Relaxed structures: R3m MoS2(0001) on R-3m RbYS2(0001)

7 cells of MoS2(0001) on 4 of RbYS2(0001), with [5-4-10] along [1-210]; the film is strained by −3.7% and −3.7% in the plane and +2.3% along its normal. The learned potential PET-MAD placed the film on the substrate, for up to three pairs of terminations. DFT then relaxed up to 6 Å on each side of the interface, with the rest of the substrate held and the rest of the film rigid, and the same atoms of each slab alone.

The interface (28 Mo, 12 Rb, 80 S and 12 Y atoms), relaxed in r2SCAN+rVV10:
132
Lattice="-8.095 0 0 4.0475 -7.0104 0 0 0 60.48" pbc="T T F"
Rb -2.05 -3.521 6.517
Rb -4.074 -0.015 6.517
S -4.044 -4.669 8.59
S -0.012 -4.678 8.565
S -6.068 -1.164 8.59
S -2.036 -1.173 8.565
Y 2.036 -5.836 10.023
Y 0.012 -2.33 10.023
Y -2.047 -5.854 10.066
Y -4.071 -2.348 10.066
S 0.011 -7.001 11.53
S -2.012 -3.495 11.53
S 2.007 -3.512 11.529
S -0.017 -0.007 11.529
Rb -4.048 -4.674 13.838
Rb 0 -4.674 13.838
Rb -6.071 -1.168 13.838
Rb -2.024 -1.168 13.838
S -2.024 -5.842 16.17
S 2.024 -5.842 16.17
S -4.048 -2.337 16.17
S 0 -2.337 16.17
Y -2.024 -3.505 17.647
Y 2.024 -3.505 17.647
Y -4.047 0 17.647
Y 0 0 17.647
S -4.048 -4.674 19.123
S 0 -4.674 19.123
S -6.071 -1.168 19.123
S -2.024 -1.168 19.123
Rb -2.024 -5.842 21.455
Rb 2.024 -5.842 21.455
Rb -4.048 -2.337 21.455
Rb 0 -2.337 21.455
S -4.038 -7.003 23.771
S -6.061 -3.499 23.771
S -2.039 -3.514 23.768
S -4.062 -0.009 23.767
Y 0.01 -4.666 25.244
Y -2.014 -1.16 25.245
Y -4.072 -4.684 25.288
Y -6.093 -1.178 25.285
S -2.023 -5.835 26.721
S 2.004 -5.85 26.703
S -4.046 -2.33 26.723
S -0.015 -2.343 26.699
Rb -0.013 -7.006 28.835
Rb -2.011 -3.493 28.832
S 1.403 -6.603 31.976
S -3.809 -5.602 31.963
S -0.911 -4.606 31.97
S 1.974 -3.599 31.965
S -3.235 -2.593 31.972
S -0.339 -1.597 31.965
S -5.548 -0.598 31.972
Mo -0.337 -6.274 33.567
Mo 2.556 -5.265 33.565
Mo -2.651 -4.269 33.562
Mo 0.242 -3.266 33.563
Mo -4.966 -2.266 33.566
Mo -2.07 -1.265 33.567
Mo -7.279 -0.26 33.562
S 1.397 -6.604 35.163
S -3.807 -5.601 35.16
S -0.918 -4.601 35.16
S 1.972 -3.599 35.163
S -3.23 -2.6 35.162
S -0.338 -1.597 35.162
S -5.545 -0.595 35.162
S 3.134 -6.933 38.3
S -2.07 -5.931 38.3
S 0.821 -4.93 38.3
S -4.383 -3.928 38.3
S -1.492 -2.927 38.3
S -6.696 -1.925 38.3
S -3.805 -0.924 38.3
Mo 1.399 -6.599 39.891
Mo -3.804 -5.597 39.891
Mo -0.913 -4.596 39.891
Mo 1.978 -3.594 39.891
Mo -3.226 -2.593 39.891
Mo -0.335 -1.591 39.891
Mo -5.539 -0.59 39.891
S 3.135 -6.931 41.483
S -2.069 -5.93 41.483
S 0.822 -4.928 41.483
S -4.381 -3.927 41.483
S -1.49 -2.925 41.483
S -6.694 -1.924 41.483
S -3.803 -0.922 41.483
S -0.336 -6.265 44.642
S 2.555 -5.264 44.642
S -2.648 -4.262 44.642
S 0.243 -3.261 44.642
S -4.961 -2.259 44.642
S -2.07 -1.258 44.642
S -7.274 -0.256 44.642
Mo 3.134 -6.933 46.234
Mo -2.07 -5.931 46.234
Mo 0.821 -4.93 46.234
Mo -4.383 -3.928 46.234
Mo -1.492 -2.927 46.234
Mo -6.696 -1.925 46.234
Mo -3.804 -0.924 46.234
S -0.334 -6.264 47.825
S 2.557 -5.262 47.825
S -2.647 -4.261 47.825
S 0.244 -3.259 47.825
S -4.96 -2.258 47.825
S -2.069 -1.256 47.825
S -7.273 -0.255 47.825
S 1.393 -6.595 50.862
S -3.811 -5.594 50.862
S -0.92 -4.592 50.862
S 1.971 -3.591 50.862
S -3.233 -2.589 50.862
S -0.342 -1.588 50.862
S -5.546 -0.586 50.862
Mo -0.343 -6.263 52.453
Mo 2.549 -5.262 52.453
Mo -2.655 -4.26 52.453
Mo 0.236 -3.259 52.453
Mo -4.968 -2.257 52.453
Mo -2.077 -1.256 52.453
Mo -7.281 -0.254 52.453
S 1.394 -6.595 54.047
S -3.81 -5.594 54.047
S -0.919 -4.592 54.047
S 1.972 -3.591 54.047
S -3.232 -2.589 54.047
S -0.341 -1.588 54.047
S -5.545 -0.586 54.047

The strained slab of R3m MoS2(0001) alone (28 Mo and 56 S atoms), relaxed in r2SCAN+rVV10:
84
Lattice="-8.095 0 0 4.0475 -7.0104 0 0 0 35.84" pbc="T T F"
S 1.393 -6.61 6.935
S -3.811 -5.609 6.935
S -0.921 -4.607 6.936
S 1.971 -3.606 6.936
S -3.233 -2.604 6.935
S -0.342 -1.603 6.935
S -5.546 -0.601 6.935
Mo -0.344 -6.279 8.528
Mo 2.547 -5.277 8.527
Mo -2.657 -4.276 8.527
Mo 0.235 -3.274 8.527
Mo -4.969 -2.273 8.527
Mo -2.078 -1.271 8.527
Mo -7.282 -0.27 8.527
S 1.391 -6.611 10.118
S -3.813 -5.61 10.118
S -0.921 -4.608 10.118
S 1.97 -3.606 10.118
S -3.235 -2.605 10.118
S -0.343 -1.603 10.118
S -5.547 -0.602 10.118
S 3.126 -6.946 13.158
S -2.078 -5.945 13.158
S 0.813 -4.943 13.158
S -4.391 -3.942 13.158
S -1.5 -2.94 13.158
S -6.704 -1.939 13.158
S -3.813 -0.937 13.158
Mo 1.392 -6.613 14.749
Mo -3.812 -5.611 14.749
Mo -0.921 -4.61 14.749
Mo 1.97 -3.608 14.749
Mo -3.234 -2.607 14.749
Mo -0.343 -1.605 14.749
Mo -5.547 -0.604 14.749
S 3.128 -6.945 16.341
S -2.076 -5.944 16.341
S 0.815 -4.942 16.341
S -4.389 -3.941 16.341
S -1.498 -2.939 16.341
S -6.702 -1.938 16.341
S -3.811 -0.936 16.341
S -0.343 -6.279 19.501
S 2.548 -5.277 19.501
S -2.656 -4.276 19.501
S 0.235 -3.274 19.501
S -4.969 -2.273 19.501
S -2.078 -1.271 19.501
S -7.282 -0.27 19.501
Mo 3.126 -6.946 21.092
Mo -2.078 -5.945 21.092
Mo 0.814 -4.943 21.092
Mo -4.39 -3.942 21.092
Mo -1.499 -2.94 21.092
Mo -6.703 -1.939 21.092
Mo -3.812 -0.937 21.092
S -0.342 -6.277 22.684
S 2.549 -5.276 22.684
S -2.655 -4.274 22.684
S 0.237 -3.273 22.684
S -4.967 -2.271 22.684
S -2.076 -1.27 22.684
S -7.28 -0.268 22.684
S 1.385 -6.609 25.721
S -3.819 -5.608 25.721
S -0.928 -4.606 25.721
S 1.963 -3.605 25.721
S -3.241 -2.603 25.721
S -0.35 -1.602 25.721
S -5.554 -0.6 25.721
Mo -0.35 -6.277 27.311
Mo 2.541 -5.276 27.311
Mo -2.663 -4.274 27.311
Mo 0.228 -3.272 27.311
Mo -4.976 -2.271 27.311
Mo -2.085 -1.27 27.311
Mo -7.289 -0.268 27.311
S 1.386 -6.609 28.905
S -3.818 -5.607 28.905
S -0.927 -4.606 28.905
S 1.964 -3.604 28.905
S -3.24 -2.603 28.905
S -0.349 -1.601 28.905
S -5.553 -0.6 28.905
